Relaxed point defects in SmCuGa3 (I4mm)

Each is one defect in a periodic cell, named by the atoms that it adds and removes. Nearby atoms may have rearranged, and its site needn't be the most stable one. Unless it was free, the lattice is the bulk crystal's, which may come from another functional.

One interstitial H atom (Cu2Ga6HSm2), relaxed in r2SCAN with the lattice free:
11
Lattice="4.2057 4.236 0.0333 4.2038 -4.2342 -0.0347 6.3067 -6.3943 -5.2157" pbc="T T T"
Sm 10.411 -6.366 -5.192
Ga 8.263 -4.363 -4.153
Ga 12.585 -4.344 -4.193
Ga 10.426 -4.042 -2.784
Ga 6.224 -4.121 -2.568
Ga 4.114 -2.207 -2.586
Ga 8.342 -2.192 -2.594
Cu 2.025 -1.984 -1.36
Cu 6.227 -2.01 -1.356
H 6.209 -0.413 -1.041
Sm 8.345 0.005 -0.069
